Relaxed structures from a DFT study of Mn on Ga's site at the P core of the 30° Shockley partial in GaP (F-43m)

They can include metastable forms and reference structures, such as a clean host or a free molecule. Learned potentials proposed many of the starting structures, and made any amorphous part.

The defect in the dipole's cell (Ga287MnP288, charge -2, net moment 4 μB), relaxed in r2SCAN:
576
Lattice="20.6184 -18.908 0.9328 19.5518 18.908 -0.8187 0 0 15.4207" pbc="T T T"
P 12.012 9.043 -0.344
Ga 27.623 9.836 -0.273
P 16.532 5.896 -0.177
Ga 25.44 6.676 -0.195
P 18.738 9.032 -0.155
P 25.412 9.03 -0.198
Ga 14.256 9.821 -0.223
P 14.283 12.189 -0.197
Ga 16.592 3.537 -0.115
Ga 23.285 3.532 -0.092
P 23.223 5.89 -0.144
Ga 18.762 6.674 -0.144
Ga 20.966 9.815 -0.148
P 20.967 12.172 -0.113
Ga 16.526 12.969 -0.123
Ga 23.19 12.959 -0.139
P 23.208 15.309 -0.066
Ga 14.633 0.394 0.027
P 16.587 15.33 -0.038
Ga 18.83 16.132 -0.01
P 12.488 -0.445 0.084
Ga 25.824 -2.746 0.229
Ga 12.489 -2.809 0.254
P 28.166 -6.668 0.389
Ga 10.32 -6.064 0.437
P 10.349 -3.759 0.431
P 30.423 -3.447 0.389
Ga 30.406 -5.834 0.481
P 8.07 -6.737 0.576
Ga 5.862 -2.789 0.678
Ga 32.693 -2.701 0.828
P 5.937 -0.457 0.864
Ga 3.804 0.391 0.942
P 39.621 -0.408 1.072
Ga 37.428 0.396 1.126
P 32.865 -0.355 1.232
P 4.081 2.754 1.178
Ga 6.367 3.512 1.295
P 6.389 5.896 1.335
Ga 33.165 3.602 1.444
P 9.231 -0.602 1.533
P 33.202 5.95 1.48
Ga 8.639 6.662 1.504
P 10.98 2.692 1.631
P 30.952 2.887 1.61
Ga 28.759 6.732 1.611
P 28.745 9.074 1.632
Ga 10.892 9.862 1.558
Ga 13.199 3.524 1.728
P 13.162 5.893 1.657
P 26.559 5.902 1.724
Ga 15.396 6.676 1.736
P 15.385 9.041 1.717
Ga 24.304 9.821 1.739
P 17.725 2.748 1.835
P 24.404 2.748 1.839
Ga 19.945 3.532 1.847
Ga 26.613 3.542 1.777
P 19.885 5.891 1.792
Ga 22.108 6.675 1.784
P 22.082 9.032 1.775
Ga 17.621 9.821 1.77
P 17.636 12.183 1.806
P 24.301 12.174 1.77
Ga 19.869 12.972 1.826
P 28.884 -0.39 1.882
Ga 11.308 0.346 1.931
Ga 24.532 0.389 1.937
P 19.917 15.331 1.907
Ga 22.149 16.136 1.892
P 15.667 -0.4 2.006
P 22.321 -0.402 1.972
Ga 17.867 0.392 1.977
P 18.008 -16.142 2.126
Ga 20.237 -15.348 2.1
P 20.232 -3.544 2.104
Ga 15.776 -2.759 2.118
Ga 22.454 -2.759 2.108
P 20.298 -12.984 2.171
Ga 15.866 -12.182 2.224
Ga 22.534 -12.202 2.187
P 15.869 -9.827 2.244
P 22.551 -9.836 2.208
Ga 18.09 -9.044 2.204
P 18.067 -6.686 2.184
P 24.776 -6.688 2.222
Ga 13.614 -5.921 2.249
Ga 20.289 -5.903 2.171
P 13.577 -3.565 2.198
P 26.971 -3.534 2.198
Ga 29.203 -2.708 2.24
Ga 30.937 0.629 2.243
Ga 24.787 -9.052 2.254
Ga 27.013 -5.897 2.29
Ga 9.197 -2.865 2.27
P 29.279 -9.86 2.392
Ga 11.424 -9.081 2.364
P 11.412 -6.74 2.382
P 31.532 -6.663 2.443
Ga 6.964 -5.93 2.519
P 6.973 -3.588 2.572
Ga 33.784 -5.91 2.653
P 33.837 -3.547 2.738
Mn 7.288 0.367 2.717
Ga 36.103 -2.777 2.831
P 2.722 -0.406 2.87
Ga 0.535 0.398 2.92
P 36.331 -0.418 3.037
Ga 34.141 0.362 3.131
P 7.526 2.739 3.222
P 34.247 2.752 3.329
Ga 32.098 6.725 3.427
Ga 9.767 3.477 3.482
Ga 29.885 3.699 3.549
P 9.79 5.866 3.458
P 29.858 6.021 3.54
P 12.021 9.058 3.512
Ga 12.018 6.679 3.56
Ga 14.261 9.835 3.633
Ga 27.634 9.845 3.577
P 14.353 2.746 3.695
P 27.726 2.759 3.698
Ga 16.582 3.53 3.743
P 16.529 5.892 3.68
P 23.229 5.893 3.71
Ga 18.759 6.674 3.712
Ga 25.446 6.687 3.657
P 18.741 9.034 3.7
P 25.418 9.042 3.656
Ga 20.97 9.822 3.707
P 14.28 12.202 3.662
P 20.981 12.181 3.741
Ga 16.523 12.975 3.737
Ga 23.207 12.977 3.714
Ga 27.799 0.376 3.826
P 21.072 2.746 3.785
Ga 23.286 3.534 3.761
P 16.577 15.335 3.827
P 23.254 15.332 3.787
Ga 18.819 16.134 3.85
P 18.999 -0.4 3.907
P 25.603 -0.403 3.903
Ga 14.49 0.39 3.898
Ga 21.203 0.388 3.89
P 21.336 -16.14 4.02
Ga 23.587 -15.356 4.039
P 16.897 -3.546 4.049
Ga 19.108 -2.758 4.021
P 12.277 -0.418 3.957
Ga 16.904 -15.35 4.071
P 16.963 -12.984 4.136
P 23.647 -12.987 4.115
Ga 19.188 -12.197 4.106
P 19.201 -9.834 4.129
Ga 21.43 -9.051 4.131
P 21.411 -6.689 4.109
Ga 16.949 -5.903 4.112
Ga 23.642 -5.907 4.135
P 23.586 -3.548 4.06
Ga 12.435 -2.771 4.109
Ga 25.815 -2.754 4.093
Ga 25.894 -12.206 4.184
P 25.916 -9.832 4.194
Ga 14.758 -9.047 4.182
P 14.736 -6.694 4.168
P 28.17 -6.665 4.244
P 30.438 -3.443 4.239
P 12.546 -9.842 4.268
Ga 28.161 -9.047 4.295
Ga 10.271 -5.904 4.291
Ga 30.411 -5.832 4.334
P 10.23 -3.537 4.276
P 8.066 -6.716 4.426
Ga 5.924 -2.744 4.563
Ga 32.729 -2.732 4.671
P 6.094 -0.399 4.69
Ga 31.005 0.626 4.724
Ga 3.909 0.389 4.786
P 39.579 -0.406 4.944
Ga 37.382 0.397 5.008
P 4.095 2.763 5.023
P 33.053 -0.412 5.077
Ga 6.368 3.55 5.092
P 6.391 5.919 5.193
Ga 33.185 3.609 5.279
P 33.21 5.955 5.333
P 30.987 2.871 5.426
Ga 8.647 6.663 5.352
Ga 10.894 9.865 5.414
P 10.954 2.701 5.481
P 13.156 5.886 5.514
Ga 28.755 6.744 5.491
P 28.742 9.085 5.495
Ga 13.187 3.513 5.591
Ga 26.605 3.547 5.613
P 19.885 5.89 5.646
P 26.555 5.908 5.579
Ga 15.392 6.673 5.592
Ga 22.108 6.673 5.637
P 15.385 9.038 5.57
P 22.08 9.031 5.63
Ga 17.621 9.82 5.625
Ga 24.302 9.817 5.595
P 24.296 12.169 5.629
P 29.061 -0.34 5.728
P 17.724 2.748 5.689
P 24.397 2.749 5.695
Ga 19.945 3.531 5.701
P 17.641 12.181 5.658
Ga 19.874 12.973 5.677
Ga 22.158 16.141 5.733
P 15.657 -0.4 5.822
P 22.299 -0.405 5.841
Ga 17.86 0.39 5.809
Ga 24.5 0.389 5.816
P 19.927 15.332 5.755
Ga 11.129 0.363 5.883
P 17.998 -16.142 5.985
Ga 20.23 -15.347 5.956
P 20.296 -12.983 6.026
Ga 22.532 -12.197 6.04
P 18.065 -6.685 6.043
Ga 20.287 -5.903 6.029
P 13.562 -3.558 6.031
P 20.228 -3.545 5.964
Ga 15.764 -2.758 5.961
Ga 22.449 -2.761 5.967
Ga 15.871 -12.178 6.077
P 15.87 -9.823 6.102
P 22.553 -9.832 6.062
Ga 18.09 -9.043 6.061
Ga 24.79 -9.047 6.109
P 24.785 -6.681 6.077
Ga 13.609 -5.912 6.094
Ga 27.024 -5.885 6.144
P 26.993 -3.517 6.051
Ga 29.232 -2.676 6.088
P 29.282 -9.859 6.249
Ga 11.418 -9.064 6.194
P 11.402 -6.72 6.187
P 31.53 -6.661 6.301
Ga 9.165 -2.841 6.299
Ga 6.959 -5.948 6.381
Ga 33.781 -5.906 6.519
P 6.961 -3.612 6.455
P 33.825 -3.543 6.616
Ga 36.088 -2.765 6.698
P 2.739 -0.398 6.687
Ga 7.088 0.375 6.684
P 9.191 -0.572 6.763
Ga 0.551 0.402 6.751
P 36.264 -0.401 6.931
P 7.461 2.723 7.042
Ga 34.056 0.42 7.051
P 34.236 2.785 7.194
Ga 9.752 3.439 7.342
P 9.766 5.838 7.316
Ga 32.091 6.728 7.277
Ga 29.892 3.594 7.383
P 29.874 5.951 7.385
Ga 12.004 6.662 7.414
P 12.014 9.045 7.367
Ga 27.624 9.843 7.435
P 14.363 2.739 7.549
P 27.708 2.775 7.542
P 16.531 5.895 7.534
Ga 25.44 6.678 7.515
P 25.413 9.033 7.512
Ga 14.257 9.823 7.487
P 14.285 12.19 7.514
Ga 27.876 0.422 7.619
P 21.068 2.743 7.642
Ga 16.583 3.534 7.597
Ga 23.283 3.532 7.618
P 23.223 5.89 7.566
Ga 18.761 6.675 7.567
P 18.741 9.035 7.556
Ga 20.969 9.821 7.562
P 20.975 12.18 7.597
Ga 16.528 12.971 7.587
Ga 23.2 12.973 7.57
P 23.231 15.33 7.644
P 25.663 -0.392 7.729
Ga 14.563 0.381 7.749
P 16.59 15.331 7.673
Ga 18.834 16.133 7.7
P 12.394 -0.42 7.789
P 18.963 -0.399 7.765
Ga 21.174 0.385 7.751
P 21.341 -16.138 7.869
Ga 16.905 -15.346 7.932
Ga 23.59 -15.349 7.879
P 16.879 -3.542 7.902
P 23.595 -3.542 7.911
Ga 19.093 -2.757 7.876
Ga 25.825 -2.746 7.94
P 16.964 -12.982 7.992
P 23.647 -12.982 7.967
Ga 19.189 -12.197 7.962
Ga 25.892 -12.201 8.04
P 19.204 -9.833 7.984
Ga 14.748 -9.044 8.036
Ga 21.432 -9.05 7.986
P 14.721 -6.688 8.022
P 21.416 -6.688 7.962
Ga 16.938 -5.9 7.966
Ga 23.647 -5.903 7.988
Ga 12.451 -2.778 7.964
P 12.529 -9.827 8.117
P 25.915 -9.83 8.053
P 28.167 -6.667 8.101
P 30.424 -3.446 8.1
Ga 28.16 -9.048 8.151
Ga 10.311 -6.007 8.155
Ga 30.407 -5.834 8.192
P 10.305 -3.697 8.151
P 8.072 -6.729 8.283
Ga 5.895 -2.762 8.411
Ga 32.693 -2.701 8.539
P 5.966 -0.397 8.604
Ga 3.803 0.402 8.654
P 39.624 -0.407 8.787
Ga 37.429 0.396 8.839
P 32.864 -0.354 8.941
P 4.064 2.765 8.882
Ga 6.34 3.525 8.956
P 6.386 5.899 9.046
Ga 33.165 3.603 9.153
P 33.202 5.951 9.185
Ga 8.641 6.654 9.21
P 10.971 2.688 9.336
P 30.952 2.887 9.32
Ga 28.76 6.732 9.32
P 28.745 9.074 9.339
Ga 10.892 9.858 9.269
Ga 13.194 3.517 9.438
P 13.157 5.887 9.367
P 26.559 5.902 9.434
Ga 15.392 6.673 9.447
P 15.384 9.038 9.428
Ga 24.301 9.816 9.449
P 17.719 2.746 9.546
P 24.404 2.748 9.549
Ga 26.613 3.542 9.486
P 19.882 5.888 9.502
Ga 22.106 6.672 9.494
P 22.079 9.03 9.486
Ga 17.619 9.821 9.48
P 17.637 12.183 9.516
P 24.295 12.168 9.481
Ga 19.87 12.972 9.535
P 9.138 -0.59 9.554
P 28.884 -0.39 9.592
Ga 24.532 0.389 9.645
Ga 19.941 3.529 9.557
P 19.921 15.332 9.618
Ga 22.154 16.135 9.599
P 15.639 -0.4 9.719
P 22.322 -0.403 9.678
Ga 11.232 0.346 9.691
Ga 17.846 0.389 9.687
P 18.009 -16.142 9.837
Ga 20.237 -15.347 9.809
P 20.231 -3.545 9.811
Ga 15.762 -2.757 9.829
Ga 22.453 -2.76 9.817
P 20.298 -12.984 9.882
Ga 15.866 -12.182 9.932
Ga 22.532 -12.2 9.896
P 22.551 -9.835 9.919
Ga 18.089 -9.044 9.912
P 18.066 -6.686 9.891
P 24.776 -6.686 9.934
Ga 20.289 -5.903 9.88
P 13.558 -3.555 9.902
P 26.971 -3.534 9.909
P 15.869 -9.827 9.951
Ga 24.786 -9.05 9.967
Ga 13.606 -5.911 9.959
Ga 27.013 -5.897 10.002
Ga 29.203 -2.708 9.95
Ga 30.937 0.629 9.952
P 29.278 -9.866 10.104
Ga 11.42 -9.07 10.071
P 11.404 -6.726 10.09
Ga 9.176 -2.847 10.054
P 31.531 -6.667 10.154
Ga 6.96 -5.953 10.228
P 6.971 -3.614 10.291
Ga 33.783 -5.912 10.364
P 33.836 -3.549 10.448
Ga 36.102 -2.778 10.541
Ga 7.235 0.371 10.494
P 2.731 -0.405 10.583
Ga 0.537 0.399 10.635
P 36.327 -0.419 10.746
Ga 34.139 0.362 10.841
P 7.483 2.717 10.893
P 34.247 2.753 11.039
Ga 32.098 6.722 11.132
Ga 9.766 3.434 11.191
P 9.771 5.833 11.173
P 29.858 6.02 11.249
P 12.013 9.042 11.223
Ga 29.885 3.698 11.259
Ga 12.006 6.658 11.27
Ga 14.254 9.826 11.343
Ga 27.635 9.832 11.287
P 14.347 2.736 11.406
P 27.726 2.758 11.407
P 16.525 5.888 11.39
P 23.228 5.89 11.419
Ga 18.756 6.671 11.422
Ga 25.446 6.683 11.367
P 18.739 9.032 11.41
P 25.417 9.037 11.365
Ga 20.968 9.819 11.417
P 14.276 12.195 11.371
Ga 16.52 12.971 11.446
Ga 23.206 12.971 11.426
Ga 27.798 0.376 11.535
P 21.073 2.744 11.493
Ga 16.578 3.525 11.454
Ga 23.286 3.532 11.471
P 20.978 12.179 11.452
P 16.574 15.332 11.536
P 23.249 15.331 11.502
P 19.002 -0.402 11.606
P 25.603 -0.403 11.612
Ga 14.479 0.381 11.629
Ga 21.205 0.387 11.594
Ga 18.815 16.131 11.558
P 21.334 -16.14 11.732
Ga 23.581 -15.351 11.748
Ga 19.108 -2.759 11.728
P 12.258 -0.422 11.711
Ga 16.905 -15.349 11.781
P 16.963 -12.984 11.845
P 23.644 -12.985 11.827
Ga 19.187 -12.197 11.816
P 19.2 -9.834 11.839
Ga 21.429 -9.051 11.842
P 21.41 -6.689 11.818
Ga 16.951 -5.905 11.819
Ga 23.641 -5.906 11.845
P 16.897 -3.549 11.752
P 23.585 -3.547 11.769
Ga 12.436 -2.775 11.83
Ga 25.814 -2.754 11.802
Ga 25.89 -12.209 11.896
P 25.915 -9.836 11.906
Ga 14.759 -9.049 11.889
P 14.737 -6.696 11.871
P 30.438 -3.444 11.95
P 12.547 -9.847 11.969
Ga 28.16 -9.05 12.006
P 28.17 -6.668 11.954
Ga 10.274 -5.923 12.021
Ga 30.411 -5.834 12.044
P 10.236 -3.558 12.026
P 8.068 -6.731 12.136
Ga 5.93 -2.79 12.261
Ga 32.728 -2.733 12.381
P 6.115 -0.425 12.413
Ga 31.004 0.626 12.433
Ga 3.903 0.389 12.503
P 39.573 -0.407 12.651
Ga 37.377 0.397 12.717
P 4.085 2.757 12.736
P 33.051 -0.412 12.787
Ga 6.352 3.523 12.818
P 6.391 5.896 12.898
Ga 33.185 3.608 12.988
P 33.209 5.954 13.041
P 30.987 2.87 13.137
Ga 8.643 6.654 13.066
Ga 10.891 9.859 13.124
P 10.94 2.666 13.21
P 13.147 5.872 13.227
Ga 28.755 6.738 13.202
P 28.743 9.078 13.207
Ga 13.183 3.497 13.301
Ga 26.604 3.545 13.323
P 26.555 5.905 13.29
Ga 15.386 6.664 13.302
Ga 22.108 6.671 13.346
P 15.38 9.031 13.281
P 22.078 9.027 13.34
Ga 17.617 9.815 13.334
Ga 24.3 9.81 13.304
P 24.291 12.16 13.34
P 29.06 -0.34 13.438
P 17.728 2.747 13.397
P 24.397 2.748 13.405
Ga 19.948 3.53 13.41
P 19.885 5.888 13.355
P 17.636 12.176 13.368
Ga 19.869 12.968 13.387
Ga 22.148 16.135 13.447
P 15.69 -0.407 13.524
P 22.3 -0.405 13.548
Ga 17.883 0.39 13.513
Ga 24.501 0.389 13.525
P 19.918 15.328 13.464
P 17.997 -16.142 13.696
Ga 20.229 -15.347 13.669
P 20.294 -12.983 13.738
Ga 20.288 -5.904 13.739
P 13.581 -3.573 13.736
P 20.229 -3.545 13.671
Ga 15.779 -2.765 13.671
Ga 22.449 -2.761 13.676
Ga 11.174 0.34 13.695
Ga 15.87 -12.18 13.787
Ga 22.53 -12.198 13.755
P 15.87 -9.825 13.81
P 22.551 -9.832 13.774
Ga 18.09 -9.044 13.771
Ga 24.789 -9.048 13.821
P 18.066 -6.686 13.751
P 24.783 -6.681 13.787
Ga 13.619 -5.927 13.803
P 26.992 -3.517 13.761
Ga 29.231 -2.677 13.798
Ga 11.425 -9.089 13.902
P 11.417 -6.752 13.895
Ga 27.022 -5.885 13.854
P 29.279 -9.867 13.959
P 31.528 -6.666 14.011
Ga 6.958 -5.975 14.087
Ga 9.171 -2.908 14.051
Ga 33.779 -5.909 14.229
P 6.957 -3.64 14.165
P 33.823 -3.545 14.326
Ga 36.086 -2.766 14.407
P 2.731 -0.404 14.394
Ga 7.068 0.368 14.438
Ga 0.545 0.4 14.454
P 36.261 -0.402 14.64
P 9.176 -0.62 14.7
Ga 34.054 0.421 14.761
P 7.46 2.711 14.764
P 34.234 2.786 14.905
P 9.763 5.836 15.031
Ga 32.093 6.72 14.989
Ga 9.754 3.44 15.067
Ga 29.892 3.593 15.094
P 29.874 5.949 15.097
Ga 12.002 6.659 15.127
Ga 27.875 0.421 15.33
P 14.371 2.742 15.26
P 27.707 2.774 15.253
P 25.662 -0.392 15.44
P 21.07 2.744 15.352
P 18.976 -0.4 15.474
Ga 21.183 0.385 15.461
P 21.341 -16.14 15.581
Ga 23.593 -15.356 15.608
Ga 16.904 -15.345 15.642
P 16.889 -3.546 15.613
P 23.594 -3.542 15.622
Ga 19.101 -2.757 15.586
P 16.962 -12.981 15.703
P 23.647 -12.988 15.678
Ga 19.187 -12.196 15.674
P 19.203 -9.833 15.695
Ga 14.751 -9.051 15.747
Ga 21.431 -9.049 15.697
P 14.728 -6.695 15.733
P 21.415 -6.687 15.673
Ga 16.944 -5.904 15.678
Ga 23.646 -5.903 15.698
Ga 25.894 -12.212 15.753
P 12.533 -9.837 15.83
P 25.915 -9.838 15.759
Ga 28.158 -9.049 15.86
